Relaxed surfaces of Mn5O8 (C2/m)

Miller indices refer to the conventional cell with roughly a = 10.3 Å, b = 5.7 Å, c = 4.9 Å, beta = 109.4°. A slab's termination, or an adsorbate's site, needn't be the most stable one. Unless it was free, the lattice is the bulk crystal's, which may come from another functional.

A (31-1) slab with H2O added as an adsorbate (2 H, 30 Mn and 49 O atoms), relaxed in r2SCAN with the first 44 atoms held:
81
Lattice="7.477 0 0 -0.2717 12.8775 0 0 0 21.9874" pbc="T T F"
O 7.286 1.947 5.9
O 7.15 8.385 5.9
O 6.663 4.656 6.184
O 6.527 11.095 6.184
O 4.688 1.492 6.276
O 4.552 7.931 6.276
Mn 5.842 2.973 6.359
Mn 5.706 9.412 6.359
O 4.26 3.968 6.501
O 4.124 10.406 6.501
Mn 3.185 2.473 6.828
Mn 3.049 8.912 6.828
Mn 5.037 5.973 6.85
Mn 4.902 12.412 6.85
O 2.113 0.871 7.193
O 1.978 7.31 7.193
O 1.519 3.39 7.401
Mn 0.493 4.987 7.405
O 1.383 9.829 7.401
Mn 0.357 11.426 7.405
Mn 0.482 1.786 7.529
Mn 0.346 8.225 7.529
O 7.058 0.108 7.895
O 6.922 6.547 7.895
O 6.447 2.797 8.049
O 6.311 9.236 8.049
O 4.094 6.06 8.669
O 3.958 12.499 8.669
O 3.526 2.235 8.909
O 3.39 8.674 8.909
Mn 2.725 0.601 9.034
Mn 2.59 7.04 9.034
O 1.37 5.454 9.101
O 1.234 11.893 9.101
O 1.059 1.557 9.449
O 0.923 7.996 9.449
Mn 0 0 9.744
Mn 5.258 2.886 9.732
Mn -0.136 6.439 9.744
Mn 5.122 9.325 9.732
Mn 2.083 3.553 9.756
Mn 1.947 9.991 9.756
O 6.282 4.882 10.038
O 6.146 11.32 10.038
O 5.972 0.982 10.379
Mn 4.611 5.832 10.445
O 5.824 7.409 10.413
Mn 4.483 12.278 10.451
O 3.808 4.194 10.565
O 3.682 10.648 10.577
O 3.25 0.381 10.816
O 3.108 6.806 10.817
O 0.89 3.631 11.444
O 0.793 10.121 11.426
O 0.263 6.315 11.607
O 0.16 12.78 11.588
Mn 6.854 4.63 11.947
Mn 6.745 11.097 11.949
O 5.712 9.518 12.045
Mn 6.828 1.426 12.09
O 5.808 3.021 12.075
Mn 6.674 7.875 12.154
O 5.196 5.497 12.296
O 5.113 12.027 12.291
Mn 2.3 0.45 12.632
Mn 4.127 3.914 12.631
Mn 2.165 6.907 12.619
Mn 4.054 10.42 12.66
O 3.047 2.439 12.984
O 2.977 8.928 12.952
Mn 1.475 3.448 13.141
Mn 1.402 9.92 13.107
O 2.647 4.922 13.214
O 2.549 11.401 13.22
O 0.646 1.777 13.323
O 0.611 8.235 13.282
O 0.028 4.488 13.593
O -0.058 10.929 13.58
H 5.341 6.472 13.81
O 5.611 7.376 14.057
H 6.334 7.29 14.69

A (31-1) slab with H2O added as an adsorbate (2 H, 30 Mn and 49 O atoms), relaxed in r2SCAN with the first 44 atoms held:
81
Lattice="7.477 0 0 -0.2717 12.8775 0 0 0 21.9874" pbc="T T F"
O 7.286 1.947 5.9
O 7.15 8.385 5.9
O 6.663 4.656 6.184
O 6.527 11.095 6.184
O 4.688 1.492 6.276
O 4.552 7.931 6.276
Mn 5.842 2.973 6.359
Mn 5.706 9.412 6.359
O 4.26 3.968 6.501
O 4.124 10.406 6.501
Mn 3.185 2.473 6.828
Mn 3.049 8.912 6.828
Mn 5.037 5.973 6.85
Mn 4.902 12.412 6.85
O 2.113 0.871 7.193
O 1.978 7.31 7.193
O 1.519 3.39 7.401
Mn 0.493 4.987 7.405
O 1.383 9.829 7.401
Mn 0.357 11.426 7.405
Mn 0.482 1.786 7.529
Mn 0.346 8.225 7.529
O 7.058 0.108 7.895
O 6.922 6.547 7.895
O 6.447 2.797 8.049
O 6.311 9.236 8.049
O 4.094 6.06 8.669
O 3.958 12.499 8.669
O 3.526 2.235 8.909
O 3.39 8.674 8.909
Mn 2.725 0.601 9.034
Mn 2.59 7.04 9.034
O 1.37 5.454 9.101
O 1.234 11.893 9.101
O 1.059 1.557 9.449
O 0.923 7.996 9.449
Mn 0 0 9.744
Mn 5.258 2.886 9.732
Mn -0.136 6.439 9.744
Mn 5.122 9.325 9.732
Mn 2.083 3.553 9.756
Mn 1.947 9.991 9.756
O 6.282 4.882 10.038
O 6.146 11.32 10.038
O 5.971 0.983 10.387
O 5.834 7.415 10.378
Mn 4.616 5.837 10.452
Mn 4.467 12.262 10.457
O 3.814 4.203 10.581
O 3.679 10.639 10.584
O 3.243 0.375 10.819
O 3.112 6.818 10.82
O 0.894 3.641 11.439
O 0.757 10.08 11.434
O 0.285 6.328 11.592
O 0.144 12.765 11.594
Mn 6.714 11.088 11.93
Mn 6.858 4.652 11.958
O 5.697 9.481 12.024
Mn 6.843 1.45 12.08
O 5.82 3.049 12.088
Mn 6.717 7.893 12.063
O 5.227 5.568 12.295
O 5.097 12.002 12.296
Mn 2.298 0.467 12.633
Mn 2.16 6.903 12.631
Mn 4.154 3.967 12.657
Mn 4.039 10.412 12.77
O 3.078 2.472 12.987
O 2.929 8.912 13.006
Mn 1.496 3.465 13.13
Mn 1.361 9.906 13.124
O 2.652 4.948 13.215
O 2.475 11.397 13.206
O 0.676 1.782 13.304
O 0.527 8.223 13.313
O 0.052 4.492 13.589
O -0.114 10.918 13.597
H 6.017 10.502 14.505
O 5.065 10.341 14.742
H 5.037 9.497 15.204

A (31-1) slab (30 Mn and 48 O atoms), relaxed in r2SCAN with the first 44 atoms held:
78
Lattice="7.477 0 0 -0.2717 12.8775 0 0 0 21.9874" pbc="T T F"
O 7.286 1.947 5.9
O 7.15 8.385 5.9
O 6.663 4.656 6.184
O 6.527 11.095 6.184
O 4.688 1.492 6.276
O 4.552 7.931 6.276
Mn 5.842 2.973 6.359
Mn 5.706 9.412 6.359
O 4.26 3.968 6.501
O 4.124 10.406 6.501
Mn 3.185 2.473 6.828
Mn 3.049 8.912 6.828
Mn 5.037 5.973 6.85
Mn 4.902 12.412 6.85
O 2.113 0.871 7.193
O 1.978 7.31 7.193
O 1.519 3.39 7.401
Mn 0.493 4.987 7.405
O 1.383 9.829 7.401
Mn 0.357 11.426 7.405
Mn 0.482 1.786 7.529
Mn 0.346 8.225 7.529
O 7.058 0.108 7.895
O 6.922 6.547 7.895
O 6.447 2.797 8.049
O 6.311 9.236 8.049
O 4.094 6.06 8.669
O 3.958 12.499 8.669
O 3.526 2.235 8.909
O 3.39 8.674 8.909
Mn 2.725 0.601 9.034
Mn 2.59 7.04 9.034
O 1.37 5.454 9.101
O 1.234 11.893 9.101
O 1.059 1.557 9.449
O 0.923 7.996 9.449
Mn 0 0 9.744
Mn 5.258 2.886 9.732
Mn -0.136 6.439 9.744
Mn 5.122 9.325 9.732
Mn 2.083 3.553 9.756
Mn 1.947 9.991 9.756
O 6.282 4.882 10.038
O 6.146 11.32 10.038
O 5.971 0.984 10.386
O 5.835 7.423 10.386
Mn 4.616 5.837 10.453
Mn 4.48 12.276 10.453
O 3.816 4.203 10.579
O 3.68 10.642 10.579
O 3.247 0.377 10.818
O 3.111 6.816 10.818
O 0.895 3.642 11.438
O 0.759 10.081 11.438
O 0.283 6.331 11.593
O 0.147 12.77 11.593
Mn 6.86 4.653 11.958
Mn 6.724 11.092 11.958
Mn 6.848 1.451 12.083
O 5.823 3.048 12.088
Mn 6.712 7.89 12.083
O 5.687 9.487 12.088
O 5.228 5.567 12.295
O 5.092 12.006 12.295
Mn 2.305 0.466 12.637
Mn 2.169 6.905 12.637
Mn 4.157 3.966 12.66
Mn 4.021 10.405 12.66
O 3.081 2.471 12.986
O 2.945 8.91 12.986
Mn 1.499 3.466 13.129
Mn 1.363 9.905 13.129
O 2.654 4.946 13.211
O 2.518 11.385 13.211
O 0.679 1.782 13.304
O 0.543 8.221 13.304
O 0.056 4.493 13.588
O -0.08 10.931 13.588

A (31-1) slab with NH3 added as an adsorbate (3 H, 30 Mn, 1 N and 48 O atoms), relaxed in r2SCAN with the first 44 atoms held:
82
Lattice="7.477 0 0 -0.2717 12.8775 0 0 0 21.9874" pbc="T T F"
O 7.286 1.947 5.9
O 7.15 8.385 5.9
O 6.663 4.656 6.184
O 6.527 11.095 6.184
O 4.688 1.492 6.276
O 4.552 7.931 6.276
Mn 5.842 2.973 6.359
Mn 5.706 9.412 6.359
O 4.26 3.968 6.501
O 4.124 10.406 6.501
Mn 3.185 2.473 6.828
Mn 3.049 8.912 6.828
Mn 5.037 5.973 6.85
Mn 4.902 12.412 6.85
O 2.113 0.871 7.193
O 1.978 7.31 7.193
O 1.519 3.39 7.401
Mn 0.493 4.987 7.405
O 1.383 9.829 7.401
Mn 0.357 11.426 7.405
Mn 0.482 1.786 7.529
Mn 0.346 8.225 7.529
O 7.058 0.108 7.895
O 6.922 6.547 7.895
O 6.447 2.797 8.049
O 6.311 9.236 8.049
O 4.094 6.06 8.669
O 3.958 12.499 8.669
O 3.526 2.235 8.909
O 3.39 8.674 8.909
Mn 2.725 0.601 9.034
Mn 2.59 7.04 9.034
O 1.37 5.454 9.101
O 1.234 11.893 9.101
O 1.059 1.557 9.449
O 0.923 7.996 9.449
Mn 0 0 9.744
Mn 5.258 2.886 9.732
Mn -0.136 6.439 9.744
Mn 5.122 9.325 9.732
Mn 2.083 3.553 9.756
Mn 1.947 9.991 9.756
O 6.282 4.882 10.038
O 6.146 11.32 10.038
O 5.968 0.982 10.381
O 5.85 7.431 10.384
Mn 4.622 5.841 10.456
Mn 4.503 12.295 10.474
O 3.818 4.204 10.577
O 3.68 10.635 10.742
O 3.262 0.393 10.817
O 3.115 6.816 10.816
O 0.668 10.025 11.299
O 0.9 3.647 11.44
O 0.296 6.335 11.586
O 0.176 12.775 11.576
Mn 6.794 11.057 11.913
Mn 6.86 4.658 11.96
Mn 6.818 7.967 12.026
O 5.684 9.509 12.05
Mn 6.85 1.436 12.087
O 5.831 3.041 12.085
O 5.225 5.552 12.295
O 5.118 12.044 12.279
Mn 2.311 0.478 12.612
Mn 2.17 6.912 12.62
Mn 4.036 10.451 12.629
Mn 4.159 3.96 12.651
O 3.03 8.939 12.933
O 3.082 2.467 12.993
Mn 1.5 3.468 13.128
O 2.659 4.943 13.217
O 2.596 11.435 13.193
O 0.677 1.779 13.308
O 0.573 8.183 13.347
Mn 1.417 9.896 13.279
O 0.057 4.492 13.591
O -0.089 10.953 13.593
H 5.84 10.57 14.407
N 4.819 10.405 14.503
H 4.646 9.505 14.933
H 4.396 11.134 15.064

A (31-1) slab (30 Mn and 48 O atoms), relaxed in r2SCAN with the first 44 atoms held:
78
Lattice="7.477 0 0 -0.2717 12.8775 0 0 0 21.9874" pbc="T T F"
O 7.286 1.947 5.9
O 7.15 8.385 5.9
O 6.663 4.656 6.184
O 6.527 11.095 6.184
O 4.688 1.492 6.276
O 4.552 7.931 6.276
Mn 5.842 2.973 6.359
Mn 5.706 9.412 6.359
O 4.26 3.968 6.501
O 4.124 10.406 6.501
Mn 3.185 2.473 6.828
Mn 3.049 8.912 6.828
Mn 5.037 5.973 6.85
Mn 4.902 12.412 6.85
O 2.113 0.871 7.193
O 1.978 7.31 7.193
O 1.519 3.39 7.401
Mn 0.493 4.987 7.405
O 1.383 9.829 7.401
Mn 0.357 11.426 7.405
Mn 0.482 1.786 7.529
Mn 0.346 8.225 7.529
O 7.058 0.108 7.895
O 6.922 6.547 7.895
O 6.447 2.797 8.049
O 6.311 9.236 8.049
O 4.094 6.06 8.669
O 3.958 12.499 8.669
O 3.526 2.235 8.909
O 3.39 8.674 8.909
Mn 2.725 0.601 9.034
Mn 2.59 7.04 9.034
O 1.37 5.454 9.101
O 1.234 11.893 9.101
O 1.059 1.557 9.449
O 0.923 7.996 9.449
Mn 0 0 9.744
Mn 5.258 2.886 9.732
Mn -0.136 6.439 9.744
Mn 5.122 9.325 9.732
Mn 2.083 3.553 9.756
Mn 1.947 9.991 9.756
O 6.282 4.882 10.038
O 6.146 11.32 10.038
O 5.964 0.982 10.383
O 5.85 7.436 10.389
Mn 4.622 5.842 10.459
Mn 4.526 12.323 10.468
O 3.821 4.205 10.574
O 3.7 10.629 10.719
O 3.266 0.39 10.817
O 3.114 6.821 10.817
O 0.688 10.033 11.312
O 0.905 3.65 11.437
O 0.296 6.335 11.584
O 0.175 12.78 11.577
Mn 6.801 11.053 11.945
Mn 6.864 4.659 11.958
Mn 6.854 1.436 12.101
O 5.836 3.041 12.083
Mn 6.812 7.96 12.051
O 5.684 9.51 12.098
O 5.23 5.554 12.292
O 5.104 12.028 12.277
Mn 3.998 10.439 12.52
Mn 2.322 0.484 12.628
Mn 2.176 6.906 12.637
Mn 4.166 3.962 12.656
O 3.086 2.472 12.983
O 3.072 8.961 12.98
Mn 1.506 3.473 13.127
O 2.663 4.947 13.209
O 2.63 11.423 13.187
O 0.685 1.784 13.305
O 0.599 8.181 13.336
Mn 1.422 9.903 13.3
O 0.061 4.495 13.586
O -0.058 10.963 13.589
